Relaxed crystal structures

Lu3CuO6 (P-1), relaxed in r2SCAN+U+rVV10:
{"group": "P-1", "cell": {"a": 3.446, "b": 5.308, "c": 6.76, "alpha": 90.29, "beta": 102.33, "gamma": 91.92}, "sites": [["Lu", "1a", 0, 0, 0], ["Lu", "2i", 0.3899, 0.4658, 0.7311], ["Cu", "1b", 0, 0, 0.5], ["O", "2i", 0.1289, 0.8106, 0.2968], ["O", "2i", 0.1561, 0.3025, 0.3932], ["O", "2i", 0.4739, 0.7417, 0.973]]}

Ba2CuO2I (P21/m), relaxed in r2SCAN+U+rVV10:
{"group": "P2_1/m", "cell": {"a": 10.958, "b": 4.382, "c": 13.916, "beta": 91.59}, "sites": [["Ba", "2e", 0.0821, 0.25, 0.4047], ["Ba", "2e", 0.2037, 0.25, 0.896], ["Ba", "2e", 0.591, 0.25, 0.3204], ["Ba", "2e", 0.6706, 0.25, 0.8543], ["Cu", "2e", 0.1674, 0.25, 0.6546], ["Cu", "2e", 0.5642, 0.25, 0.0897], ["O", "2e", 0.0309, 0.25, 0.581], ["O", "2e", 0.304, 0.25, 0.7304], ["O", "2e", 0.4416, 0.25, 0.1743], ["O", "2e", 0.7103, 0.25, 0.0323], ["I", "2e", 0.0617, 0.25, 0.143], ["I", "2e", 0.6509, 0.25, 0.5855]]}

Tl2CuAsO4 (P21), relaxed in r2SCAN+U+rVV10:
{"group": "P2_1", "cell": {"a": 5.542, "b": 5.454, "c": 8.695, "beta": 94.61}, "sites": [["Tl", "2a", 0.2632, 0, 0.1948], ["Tl", "2a", 0.272, 0.4753, 0.5028], ["Cu", "2a", 0.2775, 0.4608, 0.9882], ["As", "2a", 0.2487, 1.0074, 0.7849], ["O", "2a", 0.1226, 0.8386, 0.9209], ["O", "2a", 0.1635, 0.9108, 0.604], ["O", "2a", 0.1634, 0.309, 0.7949], ["O", "2a", 0.4424, 0.508, 0.1879]]}

Tl2CuAsO4 (P21), relaxed in r2SCAN:
{"group": "P2_1", "cell": {"a": 5.848, "b": 5.458, "c": 8.726, "beta": 97.12}, "sites": [["Tl", "2a", 0.234, 0, 0.1877], ["Tl", "2a", 0.2673, 0.4886, 0.5066], ["Cu", "2a", 0.3126, 0.4393, 0.991], ["As", "2a", 0.2499, 0.0058, 0.7822], ["O", "2a", 0.1319, 0.8311, 0.9114], ["O", "2a", 0.1559, 0.9279, 0.5979], ["O", "2a", 0.1811, 0.3107, 0.8015], ["O", "2a", 0.4551, 0.4946, 0.1907]]}

NaCuO (I4/mmm), relaxed in r2SCAN+U+rVV10:
{"group": "I4/mmm", "cell": {"a": 8.739, "c": 4.615}, "sites": [["Na", "8i", 0.3276, 0, 0], ["Cu", "8h", 0.3512, 0.3512, 0], ["O", "8j", 0.2033, 0.5, 0]]}

RbCuO2 (Cmcm), relaxed in r2SCAN+U+rVV10:
{"group": "Cmcm", "cell": {"a": 4.705, "b": 11.886, "c": 5.405}, "sites": [["Rb", "4c", 0, 0.1933, 0.25], ["Cu", "4c", 0, 0.4979, 0.25], ["O", "8f", 0, 0.3973, -0.004]]}

BaNd2CuO5 (P4/mbm), relaxed in r2SCAN+U+rVV10:
{"group": "P4/mbm", "cell": {"a": 6.691, "c": 5.814}, "sites": [["Ba", "2a", 0, 0, 0], ["Nd", "4h", 0.1718, 0.6718, 0.5], ["Cu", "2d", 0, 0.5, 0], ["O", "2b", 0, 0, 0.5], ["O", "8k", 0.3604, 0.8604, 0.2411]]}

RbCuO (I4/mmm), relaxed in r2SCAN+U+rVV10:
{"group": "I4/mmm", "cell": {"a": 9.405, "c": 5.754}, "sites": [["Rb", "8i", 0.3038, 0, 0], ["Cu", "8h", 0.364, 0.364, 0], ["O", "8j", 0.225, 0.5, 0]]}

PbCu2O2 (C2/c), relaxed in r2SCAN+U+rVV10:
{"group": "C2/c", "cell": {"a": 8.153, "b": 8.185, "c": 6.044, "beta": 133.27}, "sites": [["Pb", "4e", 0, 0.3814, 0.25], ["Cu", "4a", 0, 0, 0], ["Cu", "4c", 0.25, 0.25, 0], ["O", "8f", 0.1741, 0.1846, 0.2144]]}
